Relaxed structures from a DFT study of B on C's site at the Si core of the basal 30° Shockley partial in SiC (P63mc)

They can include metastable forms and reference structures, such as a clean host or a free molecule. Learned potentials proposed many of the starting structures, and made any amorphous part.

The defect in the dipole's cell (BC447Si448, charge -1), relaxed in r2SCAN:
896
Lattice="19.1785 -20.1684 -0.681 18.2296 20.1684 0.7312 0 0 12.3107" pbc="T T T"
Si 11.869 0.264 0.048
Si 17.146 0.311 0.033
Si 20.819 -2.199 0.135
C 15.395 -0.33 0.089
C 17.271 -17.956 0.19
Si 20.834 -17.333 0.193
C 20.888 -15.442 0.247
C 20.897 -5.353 0.242
Si 19.107 -4.728 0.23
C 19.052 -2.833 0.16
C 24.429 -2.801 0.187
Si 15.492 -2.219 0.194
Si 26.213 -2.13 0.187
C 15.553 -15.432 0.285
Si 19.112 -14.809 0.258
C 19.142 -12.913 0.29
C 24.501 -12.929 0.312
Si 15.585 -12.287 0.325
Si 20.925 -12.29 0.29
C 15.594 -10.401 0.325
C 20.932 -10.398 0.301
Si 17.37 -9.771 0.302
Si 22.714 -9.763 0.322
C 17.363 -7.878 0.284
C 22.706 -7.862 0.316
Si 15.583 -7.26 0.299
Si 20.92 -7.243 0.283
C 15.563 -5.374 0.273
Si 13.783 -4.755 0.313
Si 24.474 -4.694 0.278
C 13.742 -2.862 0.277
Si 10.25 -2.319 0.338
C 13.807 -12.898 0.366
C 10.257 -10.387 0.43
C 26.287 -10.407 0.382
Si 12.037 -9.773 0.377
Si 28.07 -9.77 0.449
C 12.033 -7.89 0.357
Si 10.253 -7.285 0.419
Si 26.284 -7.214 0.391
C 10.249 -5.412 0.422
C 26.277 -5.309 0.358
C 28.065 -7.862 0.474
Si 8.478 -4.785 0.496
Si 29.897 -4.708 0.544
C 8.486 -2.906 0.536
C 31.676 -5.362 0.593
C 29.948 -2.834 0.607
Si 4.997 -2.222 0.65
Si 8.666 0.246 0.591
C 3.219 -2.845 0.665
Si 31.742 -2.186 0.687
C 5.073 -0.328 0.748
C 31.895 -0.294 0.849
Si 3.324 0.312 0.775
Si 35.418 0.32 0.835
Si 30.136 0.36 0.902
C 3.425 2.202 0.872
Si 7.05 2.786 0.937
C 8.847 2.113 0.989
C 30.209 2.27 1.038
Si 33.736 2.844 0.96
C 7.09 4.683 0.995
Si 5.303 5.337 0.963
Si 7.111 7.859 1.039
Si 10.698 5.295 1.121
Si 32.017 5.378 1.071
C 10.69 7.208 1.123
Si 28.479 2.977 1.153
C 28.491 4.839 1.171
Si 26.711 5.424 1.245
C 26.708 7.304 1.236
Si 12.472 7.851 1.205
Si 28.489 7.906 1.176
C 12.464 9.749 1.215
Si 24.926 10.4 1.23
C 24.928 12.282 1.224
Si 12.473 12.919 1.245
C 24.993 2.257 1.325
C 12.497 4.681 1.259
C 23.18 4.756 1.327
Si 16.078 5.349 1.329
Si 21.404 5.373 1.346
C 16.052 7.244 1.284
C 21.382 7.266 1.312
Si 17.828 7.876 1.305
Si 23.153 7.898 1.287
C 17.817 9.764 1.293
C 23.148 9.779 1.268
Si 14.248 10.387 1.261
Si 19.596 10.399 1.293
C 14.254 12.285 1.28
C 19.602 12.292 1.3
Si 17.826 12.915 1.308
Si 23.157 12.908 1.271
C 17.852 14.804 1.338
C 23.173 14.792 1.301
Si 16.078 15.439 1.336
Si 21.408 15.431 1.336
Si 25.067 0.353 1.446
C 14.341 2.188 1.424
C 19.706 2.216 1.432
Si 12.525 2.784 1.355
Si 17.919 2.836 1.43
Si 23.224 2.866 1.378
C 17.865 4.726 1.361
C 16.131 17.334 1.397
Si 17.918 17.964 1.415
C 23.331 -0.295 1.537
Si 19.808 0.32 1.538
C 18.004 19.859 1.493
C 18.059 -0.321 1.577
Si 14.453 0.298 1.602
C 19.932 -17.959 1.718
Si 18.165 -17.329 1.737
C 16.394 -2.846 1.733
C 21.728 -2.822 1.697
Si 18.152 -2.21 1.687
Si 23.502 -2.179 1.69
C 12.663 -0.352 1.695
C 18.217 -15.438 1.792
Si 16.446 -14.804 1.823
Si 21.792 -14.815 1.796
C 21.819 -12.917 1.827
Si 18.252 -12.289 1.834
Si 23.606 -12.294 1.849
C 18.261 -10.4 1.839
Si 20.039 -9.767 1.837
C 14.695 -7.878 1.847
C 20.031 -7.871 1.824
Si 18.249 -7.252 1.816
C 18.226 -5.364 1.781
C 23.58 -5.336 1.819
Si 16.443 -4.738 1.793
Si 21.783 -4.717 1.775
C 27.205 -2.72 1.811
Si 12.829 -2.234 1.808
C 16.472 -12.91 1.855
Si 12.925 -12.272 1.916
C 12.928 -10.393 1.908
C 23.609 -10.398 1.867
Si 14.703 -9.77 1.867
Si 25.394 -9.761 1.912
C 25.387 -7.852 1.919
Si 12.914 -7.265 1.884
Si 23.598 -7.23 1.86
C 12.894 -5.378 1.868
Si 11.114 -4.758 1.945
Si 27.191 -4.651 1.898
Si 9.364 -9.774 1.977
C 9.362 -7.897 1.963
Si 7.588 -7.276 2.023
Si 28.963 -7.226 2.031
C 7.597 -5.4 2.046
C 28.972 -5.328 2.049
C 11.067 -2.832 1.951
Si 5.837 -4.75 2.105
Si 7.664 -2.26 2.117
Si 29.055 -2.145 2.124
Si 32.578 -4.721 2.155
C 5.875 -2.857 2.163
C 32.633 -2.827 2.224
Si 2.346 -2.209 2.214
C 7.826 -0.368 2.195
Si 34.428 -2.199 2.264
C 2.42 -0.314 2.292
Si 0.666 0.318 2.314
Si 6.024 0.286 2.276
C 34.529 -0.304 2.368
Si 32.764 0.329 2.399
Si 27.625 0.559 2.351
C 6.125 2.173 2.443
Si 4.343 2.819 2.428
C 29.266 -0.281 2.466
C 32.848 2.223 2.497
C 4.394 4.712 2.486
Si 9.781 2.725 2.619
Si 31.093 2.871 2.567
C 9.791 4.643 2.625
C 31.13 4.763 2.62
Si 8 5.308 2.558
C 8.008 7.219 2.583
C 27.618 2.38 2.72
Si 29.372 5.423 2.7
C 29.378 7.303 2.708
Si 9.792 7.848 2.651
C 9.787 9.751 2.678
Si 11.569 10.391 2.744
Si 25.853 2.92 2.832
C 25.826 4.797 2.804
Si 13.396 5.327 2.8
Si 24.055 5.398 2.849
C 13.375 7.228 2.76
C 24.042 7.285 2.824
Si 15.154 7.865 2.811
Si 20.493 7.885 2.848
Si 25.818 7.905 2.781
C 15.144 9.756 2.807
C 20.485 9.771 2.831
C 25.815 9.78 2.761
Si 16.924 10.394 2.829
Si 22.261 10.403 2.811
C 11.569 12.296 2.77
C 16.931 12.29 2.842
C 22.267 12.291 2.812
Si 15.151 12.915 2.829
Si 20.494 12.915 2.84
C 11.607 2.134 2.897
C 22.354 2.232 2.937
C 15.191 4.712 2.869
C 20.526 4.737 2.897
Si 18.746 5.361 2.892
C 18.72 7.255 2.851
C 15.178 14.806 2.86
C 20.516 14.801 2.87
Si 18.747 15.436 2.886
C 18.795 17.33 2.943
C 26.044 -0.245 3.001
C 17.038 2.206 2.978
Si 15.24 2.823 2.952
Si 20.578 2.848 2.957
C 15.404 -0.334 3.133
C 20.695 -0.311 3.098
Si 17.151 0.31 3.091
Si 22.443 0.335 3.053
C 19.049 -2.833 3.241
Si 20.816 -2.198 3.215
C 17.273 -17.955 3.267
Si 20.836 -17.333 3.269
C 20.889 -15.442 3.325
Si 19.114 -14.809 3.335
C 15.564 -5.375 3.347
C 20.895 -5.353 3.321
Si 19.106 -4.728 3.309
C 13.743 -2.866 3.334
C 24.446 -2.787 3.262
Si 15.493 -2.222 3.259
Si 26.238 -2.113 3.277
Si 11.792 0.254 3.296
C 15.556 -15.43 3.363
C 13.809 -12.896 3.444
C 19.142 -12.912 3.367
C 24.499 -12.925 3.39
Si 15.586 -12.286 3.401
Si 20.926 -12.29 3.367
C 15.594 -10.4 3.4
C 20.932 -10.398 3.379
Si 17.37 -9.771 3.379
Si 22.714 -9.763 3.4
C 12.033 -7.89 3.435
C 17.363 -7.878 3.36
C 22.705 -7.864 3.394
Si 15.584 -7.26 3.376
Si 20.919 -7.243 3.361
C 26.282 -5.3 3.431
Si 13.784 -4.758 3.385
Si 24.48 -4.688 3.354
C 10.256 -10.386 3.508
C 26.287 -10.407 3.46
Si 12.037 -9.772 3.453
Si 28.07 -9.77 3.526
Si 10.252 -7.286 3.487
Si 26.285 -7.21 3.466
C 10.248 -5.415 3.493
C 28.065 -7.861 3.552
Si 8.476 -4.791 3.585
Si 29.89 -4.696 3.618
C 8.474 -2.917 3.646
Si 10.229 -2.317 3.598
C 31.67 -5.352 3.671
C 3.22 -2.844 3.736
C 29.933 -2.801 3.684
Si 4.998 -2.222 3.719
Si 31.745 -2.184 3.767
C 5.083 -0.327 3.791
Si 3.329 0.311 3.833
Si 8.593 0.261 3.841
C 31.86 -0.29 3.93
Si 35.426 0.322 3.913
C 3.428 2.201 3.946
Si 30.095 0.356 3.999
Si 7.035 2.801 4.022
Si 33.74 2.847 4.036
Si 5.299 5.342 4.041
C 8.812 2.137 4.085
C 30.208 2.248 4.112
C 7.082 4.693 4.074
Si 32.021 5.38 4.149
Si 7.111 7.859 4.116
C 10.218 -0.507 4.16
Si 28.476 2.93 4.238
Si 10.7 5.295 4.196
C 10.69 7.208 4.199
C 12.503 4.686 4.33
C 28.488 4.809 4.252
Si 26.714 5.416 4.324
C 26.71 7.298 4.313
Si 12.473 7.851 4.282
Si 28.488 7.908 4.254
C 12.464 9.75 4.292
C 23.149 9.778 4.345
Si 14.247 10.389 4.338
Si 24.926 10.4 4.307
C 24.928 12.283 4.301
Si 12.47 12.924 4.323
Si 23.158 12.909 4.346
C 24.997 2.263 4.398
Si 12.538 2.794 4.426
C 17.864 4.725 4.439
C 23.181 4.756 4.404
Si 16.076 5.347 4.407
Si 21.406 5.373 4.423
C 16.051 7.243 4.362
C 21.383 7.266 4.389
Si 17.827 7.875 4.383
Si 23.154 7.897 4.364
C 17.817 9.764 4.371
Si 19.596 10.399 4.371
C 14.252 12.289 4.358
C 19.602 12.292 4.378
Si 17.826 12.915 4.386
C 17.852 14.804 4.416
C 23.173 14.792 4.374
Si 16.079 15.439 4.414
Si 21.408 15.431 4.411
Si 25.114 0.368 4.506
C 14.357 2.19 4.496
C 19.703 2.216 4.512
Si 17.916 2.835 4.509
Si 23.226 2.865 4.453
C 16.134 17.333 4.474
Si 17.921 17.964 4.493
C 23.36 -0.288 4.594
Si 19.797 0.32 4.619
C 18.008 19.859 4.573
C 18.04 -0.32 4.659
Si 14.537 0.297 4.664
C 19.936 -17.96 4.796
Si 18.168 -17.329 4.814
C 16.383 -2.842 4.812
C 21.733 -2.819 4.771
Si 18.144 -2.209 4.766
Si 23.508 -2.172 4.763
C 12.848 -0.367 4.752
C 18.218 -15.438 4.87
Si 16.448 -14.804 4.901
Si 21.789 -14.812 4.874
C 16.473 -12.909 4.932
C 21.817 -12.914 4.905
Si 18.252 -12.289 4.912
Si 23.606 -12.294 4.927
C 18.26 -10.4 4.917
C 23.61 -10.398 4.945
Si 14.708 -9.775 4.945
Si 20.039 -9.767 4.915
C 14.706 -7.891 4.925
C 20.03 -7.871 4.901
Si 18.247 -7.251 4.894
Si 23.598 -7.23 4.935
C 12.928 -5.417 4.946
C 18.222 -5.363 4.859
C 23.582 -5.335 4.892
Si 16.437 -4.737 4.872
Si 21.786 -4.715 4.852
C 27.196 -2.731 4.895
Si 12.874 -2.261 4.882
Si 12.926 -12.271 4.992
C 12.929 -10.392 4.985
Si 25.394 -9.76 4.989
C 9.364 -7.889 5.042
C 25.387 -7.85 4.994
Si 12.931 -7.285 4.962
Si 11.154 -4.837 5.019
Si 27.188 -4.655 4.978
C 11.167 -3.008 5.021
Si 9.365 -9.77 5.055
Si 7.587 -7.278 5.102
Si 28.963 -7.225 5.108
C 7.589 -5.405 5.126
C 28.972 -5.324 5.124
Si 5.827 -4.756 5.184
Si 32.58 -4.722 5.232
C 5.843 -2.87 5.242
Si 7.601 -2.252 5.199
Si 29.024 -2.142 5.214
C 32.638 -2.829 5.297
Si 2.353 -2.209 5.292
Si 34.432 -2.2 5.339
C 7.614 -0.358 5.295
C 2.441 -0.314 5.368
C 34.532 -0.305 5.436
Si 0.677 0.317 5.391
Si 5.928 0.302 5.368
C 29.162 -0.257 5.509
Si 32.775 0.331 5.464
C 6.101 2.187 5.524
Si 4.332 2.831 5.508
C 32.852 2.224 5.571
Si 31.098 2.867 5.64
C 4.388 4.719 5.564
Si 8.002 5.308 5.635
Si 9.799 2.739 5.686
C 9.797 4.65 5.701
C 31.131 4.759 5.692
C 8.008 7.219 5.661
Si 9.793 7.847 5.729
C 27.592 2.375 5.788
Si 29.374 5.422 5.769
C 13.374 7.226 5.838
C 29.379 7.301 5.782
C 9.787 9.751 5.755
C 25.816 9.781 5.838
Si 11.569 10.392 5.821
C 11.568 12.297 5.847
C 10.244 -0.516 5.9
Si 25.84 2.927 5.907
C 15.189 4.711 5.949
C 25.823 4.8 5.883
Si 13.393 5.324 5.881
Si 24.053 5.4 5.927
C 18.721 7.255 5.929
C 24.042 7.286 5.901
Si 15.153 7.864 5.888
Si 20.494 7.884 5.926
Si 25.819 7.904 5.857
C 15.143 9.757 5.884
C 20.485 9.771 5.909
Si 16.924 10.394 5.907
Si 22.262 10.403 5.889
C 16.931 12.29 5.919
C 22.268 12.292 5.89
Si 15.151 12.915 5.907
Si 20.495 12.915 5.917
C 15.178 14.806 5.937
C 20.518 14.802 5.947
C 11.638 2.152 5.956
C 22.36 2.231 6.014
Si 15.236 2.822 6.032
Si 20.58 2.847 6.034
C 20.528 4.736 5.974
Si 18.747 5.36 5.969
Si 18.748 15.437 5.964
C 18.799 17.331 6.021
C 25.948 -0.285 6.053
Si 22.46 0.335 6.12
C 17.035 2.206 6.06
C 15.395 -0.33 6.244
C 20.707 -0.31 6.17
Si 11.869 0.264 6.203
Si 17.146 0.311 6.189
Si 27.593 0.554 6.152
C 17.273 -17.955 6.344
Si 20.834 -17.333 6.349
C 19.052 -2.833 6.315
C 24.431 -2.8 6.341
Si 15.492 -2.219 6.35
Si 20.819 -2.198 6.29
C 15.556 -15.43 6.439
C 20.888 -15.442 6.403
Si 19.113 -14.809 6.414
C 19.142 -12.912 6.445
Si 20.925 -12.29 6.446
C 17.363 -7.877 6.44
Si 20.919 -7.243 6.438
C 15.563 -5.374 6.428
C 20.897 -5.353 6.397
Si 19.107 -4.728 6.385
Si 24.474 -4.696 6.432
C 13.742 -2.862 6.432
Si 26.212 -2.137 6.354
C 13.809 -12.896 6.519
C 24.501 -12.929 6.468
Si 15.586 -12.285 6.48
C 15.594 -10.4 6.481
C 20.932 -10.398 6.457
C 26.287 -10.407 6.537
Si 12.037 -9.773 6.533
Si 17.37 -9.77 6.457
Si 22.714 -9.763 6.477
C 12.033 -7.89 6.513
C 22.706 -7.862 6.471
Si 15.583 -7.26 6.455
Si 26.285 -7.212 6.544
C 26.279 -5.302 6.51
Si 13.783 -4.755 6.468
Si 10.25 -2.319 6.493
C 10.257 -10.388 6.585
Si 28.07 -9.77 6.603
C 28.065 -7.861 6.627
Si 10.253 -7.285 6.574
C 10.249 -5.412 6.578
C 31.672 -5.353 6.748
Si 8.478 -4.785 6.652
Si 29.893 -4.699 6.693
C 8.486 -2.906 6.691
C 29.94 -2.805 6.747
Si 8.666 0.246 6.747
C 3.219 -2.845 6.82
Si 4.997 -2.222 6.805
Si 31.753 -2.191 6.84
C 5.074 -0.328 6.903
Si 3.325 0.312 6.931
C 31.889 -0.296 6.982
Si 30.149 0.344 7.048
Si 35.424 0.321 6.988
C 3.426 2.202 7.027
C 8.847 2.113 7.144
Si 7.049 2.786 7.092
Si 33.741 2.847 7.114
C 7.09 4.683 7.15
Si 5.303 5.337 7.118
C 30.208 2.248 7.177
Si 32.02 5.381 7.224
Si 7.111 7.859 7.194
Si 28.483 2.968 7.307
C 28.493 4.829 7.324
Si 10.698 5.295 7.277
C 10.69 7.208 7.278
Si 28.489 7.905 7.332
C 12.497 4.681 7.414
Si 26.713 5.419 7.402
C 16.052 7.244 7.439
C 26.709 7.299 7.391
Si 12.472 7.851 7.36
Si 23.155 7.896 7.443
C 12.464 9.75 7.369
C 17.817 9.764 7.448
C 23.149 9.777 7.423
Si 14.248 10.389 7.416
Si 19.596 10.399 7.449
Si 24.926 10.399 7.385
C 14.253 12.289 7.436
C 24.928 12.281 7.38
Si 12.471 12.923 7.401
Si 23.157 12.908 7.426
C 25 2.252 7.479
Si 12.524 2.784 7.51
Si 23.227 2.863 7.533
C 17.865 4.726 7.516
C 23.183 4.753 7.482
Si 16.078 5.349 7.484
Si 21.406 5.372 7.501
C 21.384 7.265 7.467
Si 17.828 7.876 7.46
C 19.602 12.292 7.455
Si 17.826 12.915 7.463
C 17.852 14.804 7.493
C 23.173 14.792 7.456
Si 16.078 15.439 7.492
Si 21.408 15.431 7.492
Si 25.083 0.349 7.603
C 14.341 2.188 7.579
C 19.705 2.216 7.587
Si 17.919 2.836 7.585
C 16.133 17.333 7.552
Si 17.92 17.964 7.57
C 18.007 19.859 7.647
C 18.058 -0.321 7.732
C 23.344 -0.297 7.686
Si 19.807 0.32 7.693
Si 18.152 -2.21 7.843
Si 23.504 -2.181 7.847
Si 14.453 0.298 7.757
C 19.932 -17.959 7.874
Si 18.165 -17.329 7.893
C 18.217 -15.438 7.948
C 18.226 -5.364 7.936
Si 16.443 -4.738 7.949
Si 21.784 -4.717 7.93
C 16.394 -2.846 7.889
C 21.729 -2.822 7.851
C 12.663 -0.352 7.851
Si 16.446 -14.805 7.979
Si 21.792 -14.816 7.951
C 16.472 -12.91 8.01
C 21.819 -12.917 7.982
Si 18.252 -12.289 7.989
Si 23.606 -12.295 8.004
C 18.261 -10.4 7.995
C 23.609 -10.399 8.022
Si 14.703 -9.77 8.023
Si 20.039 -9.767 7.993
C 14.695 -7.878 8.003
C 20.031 -7.871 7.979
Si 12.914 -7.265 8.04
Si 18.249 -7.252 7.972
Si 23.598 -7.231 8.014
C 12.894 -5.378 8.024
C 23.581 -5.337 7.973
C 27.207 -2.726 7.969
Si 12.829 -2.235 7.964
Si 12.925 -12.274 8.07
C 12.928 -10.394 8.063
Si 9.364 -9.774 8.132
Si 25.393 -9.762 8.066
C 9.362 -7.897 8.119
C 25.386 -7.854 8.071
Si 11.114 -4.758 8.1
Si 27.191 -4.657 8.056
C 11.067 -2.832 8.107
Si 7.589 -7.276 8.178
Si 28.964 -7.228 8.184
C 7.597 -5.4 8.201
C 28.973 -5.329 8.197
Si 5.837 -4.75 8.261
Si 32.579 -4.722 8.312
C 5.875 -2.857 8.318
Si 7.664 -2.26 8.273
Si 29.061 -2.159 8.293
C 32.633 -2.827 8.378
Si 2.345 -2.209 8.37
Si 34.429 -2.2 8.418
C 7.826 -0.368 8.35
C 2.42 -0.314 8.447
Si 6.024 0.286 8.432
C 34.531 -0.305 8.512
Si 0.666 0.318 8.47
Si 27.651 0.54 8.521
C 29.295 -0.297 8.567
Si 32.77 0.33 8.55
C 6.125 2.173 8.599
C 32.851 2.224 8.646
Si 4.343 2.819 8.584
C 4.394 4.712 8.641
Si 31.097 2.872 8.719
Si 8 5.308 8.713
C 8.008 7.219 8.738
Si 9.78 2.725 8.774
C 9.791 4.643 8.78
C 31.132 4.764 8.765
Si 9.792 7.848 8.806
C 9.787 9.751 8.832
C 27.625 2.365 8.872
Si 29.372 5.419 8.855
C 13.375 7.228 8.915
C 29.378 7.3 8.862
Si 25.819 7.903 8.936
C 25.815 9.779 8.916
Si 11.569 10.39 8.899
C 11.569 12.295 8.924
Si 25.858 2.913 8.99
C 15.191 4.712 9.024
C 25.829 4.791 8.959
Si 13.396 5.327 8.955
Si 18.746 5.36 9.047
Si 24.057 5.395 9.005
C 18.72 7.255 9.006
C 24.043 7.283 8.979
Si 15.154 7.865 8.966
Si 20.494 7.884 9.003
C 15.144 9.756 8.961
C 20.485 9.771 8.986
Si 16.924 10.394 8.984
Si 22.261 10.403 8.966
C 16.931 12.29 8.997
C 22.266 12.291 8.967
Si 15.151 12.915 8.985
Si 20.494 12.915 8.995
C 15.178 14.806 9.015
C 20.516 14.801 9.025
Si 18.747 15.436 9.042
C 11.607 2.134 9.052
C 17.038 2.206 9.133
C 22.355 2.231 9.091
Si 15.24 2.823 9.107
Si 20.579 2.847 9.112
C 20.527 4.736 9.052
C 18.794 17.33 9.099
C 26.058 -0.252 9.155
Si 17.151 0.31 9.246
Si 22.447 0.334 9.205
C 15.404 -0.334 9.288
C 20.698 -0.311 9.25
C 17.271 -17.956 9.422
Si 20.835 -17.334 9.425
C 19.05 -2.833 9.396
C 24.445 -2.79 9.416
Si 15.493 -2.222 9.415
Si 20.817 -2.198 9.37
Si 26.241 -2.127 9.442
C 15.554 -15.431 9.517
C 20.888 -15.442 9.48
Si 19.113 -14.809 9.491
C 19.142 -12.913 9.523
C 24.499 -12.926 9.545
Si 20.925 -12.29 9.523
C 20.932 -10.399 9.534
Si 17.37 -9.771 9.534
C 17.363 -7.878 9.516
C 22.706 -7.864 9.549
Si 15.584 -7.26 9.532
Si 20.92 -7.244 9.516
C 15.564 -5.375 9.502
C 20.896 -5.354 9.476
Si 13.784 -4.758 9.54
Si 19.106 -4.728 9.464
Si 24.481 -4.691 9.509
C 13.743 -2.867 9.489
Si 11.792 0.254 9.451
C 13.808 -12.898 9.598
Si 15.586 -12.287 9.557
C 15.594 -10.401 9.555
C 26.287 -10.407 9.615
Si 12.037 -9.773 9.609
Si 22.714 -9.764 9.555
C 12.033 -7.89 9.59
Si 10.253 -7.286 9.642
Si 26.284 -7.217 9.619
C 10.248 -5.415 9.648
C 26.279 -5.313 9.582
C 10.256 -10.386 9.663
Si 28.071 -9.771 9.681
C 28.066 -7.863 9.705
Si 8.476 -4.791 9.741
C 31.675 -5.36 9.826
Si 29.893 -4.711 9.771
C 8.474 -2.917 9.802
C 29.938 -2.835 9.827
Si 10.229 -2.317 9.754
C 3.219 -2.844 9.892
Si 4.998 -2.222 9.874
Si 31.739 -2.184 9.924
C 5.082 -0.327 9.947
Si 3.328 0.311 9.988
Si 8.593 0.261 9.996
C 31.884 -0.292 10.067
Si 35.421 0.321 10.069
Si 30.112 0.359 10.136
C 3.428 2.201 10.102
C 8.812 2.137 10.24
C 30.221 2.268 10.248
Si 7.035 2.801 10.177
Si 33.736 2.845 10.193
C 7.082 4.693 10.229
Si 5.299 5.342 10.197
C 10.218 -0.507 10.315
Si 32.018 5.378 10.302
Si 7.111 7.859 10.272
Si 28.48 2.92 10.4
C 28.487 4.806 10.405
Si 10.7 5.295 10.351
C 10.69 7.208 10.354
Si 12.473 7.85 10.438
Si 28.488 7.907 10.409
C 12.465 9.749 10.447
C 12.503 4.686 10.485
Si 26.715 5.415 10.48
C 16.051 7.243 10.517
C 21.383 7.266 10.544
C 26.709 7.298 10.468
Si 17.827 7.875 10.538
Si 23.153 7.898 10.519
C 17.817 9.764 10.526
C 23.148 9.778 10.5
Si 14.248 10.388 10.494
Si 19.596 10.399 10.526
Si 24.926 10.4 10.462
C 14.254 12.286 10.513
C 19.602 12.292 10.533
C 24.928 12.283 10.456
Si 12.472 12.92 10.479
Si 17.826 12.915 10.541
Si 23.158 12.909 10.501
C 23.173 14.792 10.529
C 24.997 2.264 10.553
Si 12.538 2.794 10.581
Si 23.227 2.865 10.607
C 17.864 4.724 10.594
C 23.18 4.756 10.559
Si 16.076 5.347 10.562
Si 21.405 5.373 10.578
C 17.852 14.804 10.571
Si 16.078 15.439 10.57
Si 21.408 15.431 10.567
C 16.132 17.333 10.63
Si 17.919 17.964 10.649
C 23.357 -0.289 10.743
Si 25.113 0.368 10.664
C 14.357 2.19 10.651
C 19.703 2.215 10.666
Si 17.917 2.835 10.663
C 18.004 19.859 10.728
C 18.041 -0.32 10.813
Si 14.538 0.297 10.819
Si 19.798 0.32 10.773
C 21.733 -2.82 10.926
Si 18.145 -2.209 10.921
Si 23.509 -2.173 10.919
C 12.848 -0.367 10.907
C 19.934 -17.96 10.951
Si 18.165 -17.33 10.97
C 18.216 -15.439 11.025
Si 21.789 -14.812 11.029
Si 18.247 -7.252 11.049
C 18.223 -5.363 11.014
C 23.582 -5.337 11.048
Si 16.438 -4.737 11.027
Si 21.786 -4.715 11.007
C 16.383 -2.842 10.967
C 27.176 -2.769 11.043
Si 12.874 -2.261 11.038
Si 16.445 -14.805 11.057
C 16.471 -12.91 11.088
C 21.817 -12.914 11.06
Si 12.925 -12.273 11.148
Si 18.251 -12.289 11.067
Si 23.606 -12.295 11.083
C 12.929 -10.393 11.141
C 18.26 -10.4 11.072
C 23.61 -10.398 11.101
Si 14.708 -9.776 11.1
Si 20.039 -9.767 11.07
Si 25.394 -9.761 11.145
C 14.706 -7.891 11.08
C 20.03 -7.871 11.057
C 25.388 -7.852 11.15
Si 12.931 -7.285 11.117
Si 23.599 -7.23 11.091
C 12.928 -5.417 11.101
Si 27.18 -4.669 11.132
Si 9.365 -9.77 11.21
C 9.364 -7.889 11.197
Si 11.154 -4.838 11.174
C 11.168 -3.008 11.176
Si 7.587 -7.278 11.258
Si 28.964 -7.228 11.263
C 7.589 -5.405 11.281
C 28.971 -5.333 11.28
Si 5.827 -4.756 11.339
Si 32.578 -4.723 11.389
C 5.843 -2.87 11.398
Si 7.601 -2.252 11.354
Si 2.352 -2.209 11.448
Si 29.016 -2.176 11.36
C 32.634 -2.829 11.454
Si 34.427 -2.199 11.495
C 7.614 -0.359 11.451
C 2.438 -0.314 11.524
Si 0.673 0.317 11.547
Si 5.928 0.302 11.523
B 29.135 -0.269 11.648
C 34.529 -0.305 11.593
Si 32.765 0.327 11.624
C 6.101 2.187 11.679
C 32.849 2.222 11.727
Si 4.332 2.831 11.663
C 4.388 4.719 11.719
Si 9.8 2.739 11.842
Si 31.092 2.866 11.795
C 31.13 4.761 11.847
Si 8.002 5.308 11.79
C 8.008 7.219 11.816
C 9.797 4.65 11.857
Si 29.372 5.422 11.923
C 29.378 7.302 11.936
Si 9.793 7.847 11.884
C 9.787 9.75 11.91
C 27.576 2.406 11.955
C 25.814 4.811 12.038
Si 13.393 5.324 12.036
C 13.374 7.226 11.994
Si 15.153 7.863 12.044
Si 25.818 7.905 12.012
C 15.143 9.755 12.039
C 25.815 9.782 11.993
Si 11.569 10.39 11.977
Si 22.262 10.403 12.044
C 11.569 12.293 12.003
C 22.268 12.293 12.045
C 10.244 -0.516 12.055
C 11.638 2.152 12.111
Si 25.834 2.94 12.066
C 15.189 4.711 12.104
C 20.528 4.736 12.129
Si 18.747 5.36 12.124
Si 24.049 5.406 12.082
C 18.721 7.255 12.084
C 24.039 7.29 12.057
Si 20.494 7.885 12.081
C 20.485 9.771 12.064
Si 16.924 10.393 12.062
C 16.931 12.289 12.075
Si 15.151 12.915 12.062
Si 20.494 12.915 12.072
C 15.178 14.805 12.093
C 20.517 14.802 12.102
Si 18.748 15.437 12.12
C 25.908 -0.282 12.219
C 17.035 2.206 12.215
C 22.359 2.231 12.168
Si 15.236 2.822 12.188
Si 20.581 2.847 12.189
C 18.798 17.331 12.177
C 20.705 -0.311 12.324
Si 22.459 0.335 12.274
Si 27.557 0.57 12.3
